Relaxed structures from a DFT study of the gas-phase protolysis Rh(CH2CHCH2)3 + N2H4 → Rh(CH2CHCH2)2(NH2NH) + CH3CHCH2

They can include metastable forms and fragments. Learned potentials proposed many of the starting structures.

A free molecule (6 C, 13 H, 2 N and 1 Rh atoms, singlet), relaxed in ωB97X-D3(BJ):
22
pbc="F F F"
Rh -0.051 -0.164 0.003
C -1.462 1.02 -1.132
H -1.322 1.195 -2.203
H -2.467 0.684 -0.848
C -0.729 1.83 -0.216
H 0.038 2.512 -0.6
C -0.763 1.531 1.166
H -0.095 2.071 1.843
H -1.693 1.17 1.619
C 1.617 -0.978 1.164
H 1.735 -1.978 0.736
H 1.631 -0.911 2.256
C 1.998 0.157 0.416
H 2.199 1.101 0.935
C 1.794 0.166 -0.994
H 1.966 1.099 -1.54
H 1.974 -0.75 -1.566
N -0.426 -2.044 -0.727
H -0.909 -1.942 -1.617
N -1.387 -1.744 0.271
H -1.298 -2.357 1.07
H -2.35 -1.668 -0.036
